Relaxed structures: Im-3m Ta(100) on P42/mnm ZnF2(100)

4 cells of Ta(100) on 3 of ZnF2(100), with [01-1] along [010]; the film is strained by +0.9% and +0.5% in the plane and −0.9% along its normal. The learned potential PET-MAD placed the film on the substrate, for up to three pairs of terminations. DFT then relaxed up to 6 Å on each side of the interface, with the rest of the substrate held and the rest of the film rigid, and the same atoms of each slab alone.

The interface (F48Ta28Zn24), relaxed in r2SCAN+rVV10:
100
Lattice="0 4.683 0 -9.3961 0 0 0 0 43.2" pbc="T T F"
F -6.267 1.725 6.883
F -3.135 1.725 6.883
F -0.003 1.725 6.883
Zn -7.832 2.306 7.857
Zn -4.7 2.306 7.857
Zn -1.568 2.306 7.857
F -6.265 3.37 8.733
F -3.133 3.37 8.733
F -0.001 3.37 8.733
F -7.829 0.973 9.347
F -4.697 0.973 9.347
F -1.565 0.973 9.347
Zn -9.395 0.006 10.232
Zn -6.263 0.006 10.232
Zn -3.131 0.006 10.232
F -7.829 3.748 11.135
F -4.696 3.748 11.135
F -1.564 3.748 11.135
F -6.264 1.41 11.67
F -3.132 1.41 11.67
F 0 1.41 11.67
Zn -7.83 2.341 12.576
Zn -4.698 2.341 12.576
Zn -1.566 2.341 12.576
F -6.264 3.265 13.5
F -3.132 3.265 13.5
F 0 3.265 13.5
F -7.83 0.924 13.994
F -4.698 0.924 13.994
F -1.566 0.924 13.994
Zn -6.264 0 14.918
Zn -3.132 0 14.918
Zn 0 0 14.918
F -7.83 3.76 15.841
F -4.698 3.76 15.841
F -1.566 3.76 15.841
F -6.264 1.418 16.336
F -3.132 1.418 16.336
F 0 1.418 16.336
Zn -7.83 2.341 17.259
Zn -4.698 2.341 17.259
Zn -1.566 2.341 17.259
F -6.264 3.265 18.183
F -3.132 3.265 18.183
F 0 3.265 18.183
F -7.83 0.924 18.677
F -4.698 0.924 18.677
F -1.566 0.924 18.677
Zn -6.264 0 19.601
Zn -3.132 0 19.601
Zn 0 0 19.601
F -7.828 3.776 20.546
F -1.571 3.797 20.546
F -4.695 3.79 20.555
F -3.127 1.501 20.926
F -9.387 1.457 20.97
F -6.276 1.455 20.982
Zn -4.692 2.325 21.927
Zn -1.566 2.35 21.916
Zn -7.833 2.311 21.952
F -9.392 3.182 22.902
F -6.267 3.183 22.919
F -3.13 3.114 22.997
F -4.654 0.724 23.134
F -1.593 0.734 23.113
F -7.843 0.728 23.275
Zn -3.107 0.027 24.285
Zn -0.077 0.072 24.274
Zn -6.183 4.648 24.289
F -0.99 2.273 25.211
F -7.765 2.458 25.23
F -5.153 2.463 25.217
Ta -1.737 0.954 26.591
Ta -6.501 1.443 26.614
Ta -9.085 3.339 26.616
Ta -4.433 3.795 26.597
Ta -8.937 1.119 28.327
Ta -4.199 1.296 28.296
Ta -1.982 3.459 28.299
Ta -6.635 3.649 28.328
Ta -6.595 1.249 29.943
Ta -1.918 1.179 29.937
Ta -8.978 3.51 29.942
Ta -4.259 3.581 29.935
Ta -8.961 1.209 31.571
Ta -4.263 1.209 31.571
Ta -6.612 3.55 31.571
Ta -1.914 3.55 31.571
Ta -6.614 1.208 33.235
Ta -1.916 1.208 33.235
Ta -8.963 3.549 33.235
Ta -4.265 3.549 33.235
Ta -8.967 1.206 34.894
Ta -4.269 1.206 34.894
Ta -6.618 3.548 34.894
Ta -1.92 3.548 34.894
Ta -6.619 1.206 36.315
Ta -1.921 1.206 36.315
Ta -8.968 3.548 36.315
Ta -4.27 3.548 36.315

The strained slab of Im-3m Ta(100) alone (Ta28), relaxed in r2SCAN+rVV10:
28
Lattice="0 4.683 0 -9.3961 0 0 0 0 23.04" pbc="T T F"
Ta -6.609 1.196 6.797
Ta -1.911 1.196 6.797
Ta -8.959 3.538 6.797
Ta -4.261 3.537 6.797
Ta -8.957 1.196 8.215
Ta -4.259 1.196 8.215
Ta -6.608 3.538 8.215
Ta -1.91 3.538 8.215
Ta -6.606 1.197 9.844
Ta -1.908 1.197 9.845
Ta -8.955 3.538 9.845
Ta -4.257 3.538 9.845
Ta -8.954 1.197 11.515
Ta -4.256 1.197 11.515
Ta -6.605 3.538 11.515
Ta -1.907 3.538 11.515
Ta -6.607 1.196 13.179
Ta -1.909 1.196 13.179
Ta -8.956 3.537 13.179
Ta -4.258 3.537 13.179
Ta -8.96 1.194 14.838
Ta -4.262 1.194 14.838
Ta -6.611 3.536 14.838
Ta -1.913 3.536 14.838
Ta -6.613 1.194 16.258
Ta -1.915 1.194 16.258
Ta -8.962 3.536 16.258
Ta -4.264 3.536 16.258
